Relaxed surfaces of AcAl3 (P63/mmc)

Miller indices refer to the conventional cell with roughly a = 7.0 Å, c = 4.7 Å. A slab's termination, or an adsorbate's site, needn't be the most stable one. Unless it was free, the lattice is the bulk crystal's, which may come from another functional.

A (0001) slab (4 Ac and 12 Al atoms), relaxed in r2SCAN:
16
Lattice="7.0245 0 0 -3.5123 6.0834 0 0 0 22.6647" pbc="T T F"
Al 0 1.552 7.997
Ac 3.512 2.028 7.991
Al -2.169 5.308 7.997
Al 2.169 5.308 7.997
Ac 0 4.056 10.135
Al 1.409 0.814 10.226
Al 5.615 0.814 10.226
Al 3.512 4.456 10.226
Al 0 1.627 12.439
Al -2.103 5.27 12.439
Al 2.103 5.27 12.439
Ac 3.512 2.028 12.53
Al 1.344 0.776 14.668
Al 5.681 0.776 14.668
Ac 0 4.056 14.673
Al 3.512 4.532 14.668

A (0001) slab with F added as an adsorbate (4 Ac, 12 Al and 1 F atoms), relaxed in r2SCAN with the first 8 atoms held:
17
Lattice="7.0245 0 0 -3.5123 6.0834 0 0 0 22.6647" pbc="T T F"
Al 0 1.552 6.747
Ac 3.512 2.028 6.741
Al -2.169 5.308 6.747
Al 2.169 5.308 6.747
Ac 0 4.056 8.885
Al 1.409 0.814 8.976
Al 5.615 0.814 8.976
Al 3.512 4.456 8.976
Al 0.026 1.611 11.189
Al -2.111 5.241 11.182
Ac 3.491 2.01 11.262
Al 2.134 5.231 11.278
Al 1.29 0.674 13.44
Al 5.664 0.883 13.368
Ac 0.032 4.042 13.551
Al 3.405 4.493 13.596
F 2.231 4.032 14.876
